Relaxed surfaces of LiAlTe2 (I-42d)

Miller indices refer to the conventional cell with roughly a = 6.4 Å, c = 11.8 Å. A slab's termination, or an adsorbate's site, needn't be the most stable one. Unless it was free, the lattice is the bulk crystal's, which may come from another functional.

A (110) slab (6 Al, 6 Li and 12 Te atoms), relaxed in r2SCAN+D3(BJ):
24
Lattice="7.3876 0 0 -1.9582 7.1234 0 0 0 25.6029" pbc="T T F"
Te -0.849 6.195 6.767
Te 3.894 2.804 7.196
Li 3.534 0.02 7.49
Al 6.156 3.953 7.719
Li -1.812 7.002 9.215
Te 0.255 2.635 9.37
Al 2.738 3.511 9.428
Te 2.962 6.116 9.588
Te 3.871 2.559 11.6
Li -0.941 3.513 11.707
Te -0.698 6.258 11.688
Al 1.793 7.068 11.732
Li 2.753 3.513 13.896
Te 2.996 6.258 13.914
Al -1.901 7.068 13.871
Te 0.177 2.559 14.003
Te -0.732 6.116 16.015
Te 3.948 2.635 16.233
Al -0.956 3.511 16.175
Li 1.882 7.002 16.388
Al 2.462 3.953 17.884
Li 7.228 0.02 18.113
Te 0.201 2.804 18.407
Te 2.845 6.195 18.836

A (101) slab (6 Al, 6 Li and 12 Te atoms), relaxed in r2SCAN+D3(BJ) with the first 10 atoms held:
24
Lattice="6.3333 0 0 -3.1667 6.6745 0 0 0 30.1969" pbc="T T F"
Li 3.167 2.586 11.917
Te 1.583 0.492 12.705
Al 0 5.172 13.31
Te -1.479 3.128 14.007
Al 0 1.084 14.704
Te 1.583 5.763 15.31
Li 3.167 3.67 16.098
Te 1.479 1.626 16.795
Li 0 6.256 17.492
Te -1.583 4.162 18.28
Te 1.608 3.543 7.112
Te -1.545 6.073 8.192
Al 2.774 1.668 8.336
Al 0.012 4.153 9.061
Te 4.845 2.061 9.782
Li -3.093 6.548 10.452
Te 1.454 4.623 11.21
Al -0.017 2.163 18.868
Te 4.877 0.098 19.588
Al 3.263 4.776 20.371
Te 1.64 2.717 20.828
Li 2.818 0.318 21.374
Li -0.201 3.517 22.54
Te -2.047 5.332 22.644

A (102) slab (10 Al, 10 Li and 20 Te atoms), relaxed in r2SCAN+D3(BJ):
40
Lattice="6.3333 0 0 0 17.278 0 0 0 23.0162" pbc="T T F"
Te 4.733 2.278 6.798
Te 4.486 15.034 6.911
Te 4.947 6.393 7.005
Te 4.717 10.582 7.212
Li 6.12 13.011 7.431
Li 6.004 17.2 7.383
Al 5.977 4.138 7.806
Al 6.02 8.512 7.919
Li 3.381 1.927 9.176
Al 3.348 14.968 9.156
Li 3.305 6.231 9.308
Te 1.759 12.822 9.313
Te 1.686 17.028 9.284
Te 1.732 8.487 9.426
Al 3.207 10.694 9.361
Te 1.6 4.12 9.466
Li 0.037 12.7 11.394
Te 4.803 14.932 11.398
Al 0.125 16.978 11.362
Te 4.939 1.836 11.508
Te 4.712 10.475 11.508
Te 4.803 6.019 11.618
Li 0.037 8.251 11.622
Al 0.125 3.972 11.654
Te 1.732 12.464 13.591
Te 1.6 16.831 13.551
Te 1.686 3.923 13.732
Te 1.759 8.128 13.703
Al 3.207 10.256 13.655
Li 3.305 14.719 13.708
Li 3.381 1.745 13.84
Al 3.348 5.983 13.86
Al 6.02 12.438 15.097
Al 5.977 16.812 15.21
Li 6.004 3.751 15.634
Li 6.12 7.94 15.586
Te 4.717 10.368 15.804
Te 4.947 14.558 16.011
Te 4.486 5.917 16.105
Te 4.733 1.395 16.218

A (211) slab (8 Al, 8 Li and 16 Te atoms), relaxed in r2SCAN+D3(BJ) with the first 14 atoms held:
32
Lattice="7.3876 0 0 -0.7566 11.5856 0 0 0 26.216" pbc="T T F"
Te 5.886 3.215 10.826
Al 6.631 9.855 11.26
Te 4.15 10.593 11.65
Li 5.652 5.704 11.949
Te 3.082 6.551 12.383
Li 4.673 1.554 12.637
Te 2.103 2.457 12.936
Al 2.937 8.989 13.325
Te 0.456 9.785 13.579
Al 1.958 4.839 14.014
Te 6.865 5.577 14.403
Li 0.979 0.688 14.702
Te 5.797 1.535 15.137
Li 6.631 8.123 15.39
Te 4.883 1.06 7.081
Li 0.1 1.527 7.678
Te 2.031 3.933 8.743
Al 4.328 2.719 8.823
Li 3.179 10.963 9.123
Te 0.461 11.564 9.626
Te 6.532 7.605 10.026
Li 1.496 6.426 10.173
Al 1.003 2.375 10.597
Al 5.26 3.95 15.511
Te 4.093 9.095 15.632
Te 3.019 4.714 16.416
Al 3.777 11.42 16.843
Te 2.115 0.706 17.243
Li 2.732 7.441 17.272
Te 0.204 7.887 17.971
Al -0.145 10.346 18.042
Te 5.083 11.313 19.04

A (001) slab (6 Al, 6 Li and 12 Te atoms), relaxed in r2SCAN+D3(BJ):
24
Lattice="6.3333 0 0 0 6.3333 0 0 0 31.8865" pbc="T T F"
Te 2.117 1.715 6.822
Li 0.162 2.842 8.255
Al 2.732 0.472 8.809
Te 4.798 1.466 10.047
Te 1.506 4.821 9.98
Li 3.173 3.183 11.485
Al 6.305 6.268 11.552
Te 1.481 1.553 12.972
Te 4.826 4.716 13.038
Al 6.33 3.116 14.467
Li 3.14 6.311 14.485
Te 4.75 1.638 15.943
Te 1.583 4.591 15.943
Al 3.17 3.116 17.419
Li 0.027 6.311 17.401
Te 4.674 4.716 18.849
Te 1.686 1.553 18.914
Al 3.195 6.268 20.334
Li 6.327 3.183 20.401
Te 4.702 1.466 21.84
Te 1.661 4.821 21.907
Al 0.434 0.472 23.077
Li 3.004 2.842 23.632
Te 1.049 1.715 25.065

A (101) slab (8 Al, 8 Li and 16 Te atoms), relaxed in r2SCAN+D3(BJ) with the first 11 atoms held:
32
Lattice="6.3333 0 0 -3.1667 6.6745 0 0 0 35.7721" pbc="T T F"
Al 0 1.084 14.704
Te 1.583 5.763 15.31
Li 3.167 3.67 16.098
Te 1.479 1.626 16.795
Li 0 6.256 17.492
Te -1.583 4.162 18.28
Al 0 2.167 18.886
Te 4.854 0.123 19.582
Al 3.167 4.753 20.279
Te 1.583 2.759 20.885
Li 3.167 0.665 21.673
Te 1.596 3.527 7.119
Te -1.551 6.058 8.189
Al 2.762 1.656 8.35
Al 0.001 4.138 9.069
Te 4.831 2.051 9.8
Li 3.22 6.529 10.436
Te 1.445 4.607 11.217
Li 3.175 2.589 11.953
Te 1.567 0.481 12.683
Al -0.005 5.178 13.314
Te -1.478 3.135 14.031
Te -1.692 5.291 22.37
Li 0.015 3.25 23.071
Te 4.739 1.182 23.878
Al 3.146 5.852 24.444
Te 1.705 3.786 25.172
Al 3.25 1.79 25.968
Te -1.537 6.402 26.41
Li -0.37 3.991 26.94
Li -0.23 0.518 28.113
Te 4.271 2.349 28.241

A (110) slab (10 Al, 10 Li and 20 Te atoms), relaxed in r2SCAN+D3(BJ) with the first 16 atoms held:
40
Lattice="7.3876 0 0 -1.9582 7.1234 0 0 0 34.5596" pbc="T T F"
Te 2.948 6.291 13.847
Al 0 0 13.921
Li 2.715 3.562 13.921
Te 0.145 2.613 13.995
Te -0.835 6.174 16.087
Li 3.694 0 16.16
Te 3.928 2.73 16.234
Al -0.979 3.562 16.16
Te 0.234 2.73 18.326
Li 0 0 18.399
Al 2.715 3.562 18.399
Te 2.859 6.174 18.473
Al 3.694 0 20.639
Te 3.838 2.613 20.565
Li -0.979 3.562 20.639
Te -0.745 6.291 20.712
Te -0.924 6.248 6.773
Te 3.828 2.854 7.188
Li 3.463 0.074 7.462
Al 6.091 3.998 7.713
Li -1.87 7.043 9.237
Te 0.192 2.686 9.368
Al 2.674 3.568 9.419
Te 2.889 6.175 9.554
Te 3.808 2.621 11.593
Al 3.685 0.008 11.695
Li 6.387 3.565 11.705
Te -0.76 6.311 11.726
Te 2.934 6.311 22.833
Al 7.379 0.008 22.865
Li 2.693 3.565 22.855
Te 0.114 2.621 22.966
Te -0.805 6.175 25.006
Al 6.367 3.568 25.141
Te 3.886 2.686 25.192
Li 1.824 7.043 25.323
Al 2.398 3.998 26.847
Li 7.157 0.074 27.097
Te 0.134 2.854 27.372
Te 2.769 6.248 27.786

A (102) slab (16 Al, 16 Li and 32 Te atoms), relaxed in r2SCAN+D3(BJ) with the first 18 atoms held:
64
Lattice="6.3333 0 0 0 17.278 0 0 0 29.4773" pbc="T T F"
Te 4.75 6.079 11.579
Te 1.583 3.911 13.591
Li 3.167 1.675 13.662
Al 3.167 5.994 13.662
Te 1.687 8.154 13.662
Al 3.167 10.314 13.662
Te 1.583 12.397 13.733
Li 3.167 14.633 13.662
Te 1.479 16.793 13.662
Te 4.75 10.228 15.745
Li 0 3.673 15.815
Te 4.646 5.832 15.815
Li 0 7.992 15.815
Al 0 12.312 15.815
Te 4.854 14.471 15.815
Al 0 16.631 15.815
Te 4.75 1.437 15.886
Te 1.583 16.546 17.898
Te 4.632 2.295 6.774
Te 4.346 15.09 6.932
Te 4.839 6.453 6.97
Te 4.607 10.654 7.202
Li 5.999 13.09 7.503
Li 5.903 17.221 7.453
Al 5.867 4.186 7.731
Al 5.908 8.579 7.889
Li 3.265 1.925 9.145
Al 3.24 14.999 9.191
Li 3.2 6.281 9.273
Te 1.495 4.154 9.392
Te 1.632 8.532 9.382
Al 3.107 10.75 9.362
Te 1.639 12.86 9.386
Te 1.566 17.046 9.386
Te 4.698 14.919 11.415
Te 4.831 1.838 11.477
Al 6.322 3.971 11.544
Te 4.626 10.498 11.487
Li 6.292 12.709 11.538
Al 0.01 16.951 11.476
Li 6.3 8.331 11.59
Al 3.156 1.376 17.934
Li 3.125 9.916 17.939
Li 3.134 14.294 17.887
Te 1.665 3.509 18.001
Al 3.177 5.674 18.001
Te 1.459 12.127 17.99
Te 1.531 7.706 18.062
Te 4.661 1.194 20.086
Te 4.733 5.579 20.091
Te 4.806 9.765 20.092
Al 6.274 11.875 20.115
Te 4.798 14.093 20.095
Li 0.034 16.344 20.205
Li 0.099 3.422 20.333
Al 0.073 7.626 20.286
Al 2.742 14.046 21.588
Al 2.7 1.161 21.746
Li 2.736 5.404 22.024
Li 2.832 9.535 21.974
Te 1.44 11.971 22.275
Te 1.179 7.535 22.546
Te 1.673 16.172 22.508
Te 1.465 3.052 22.704
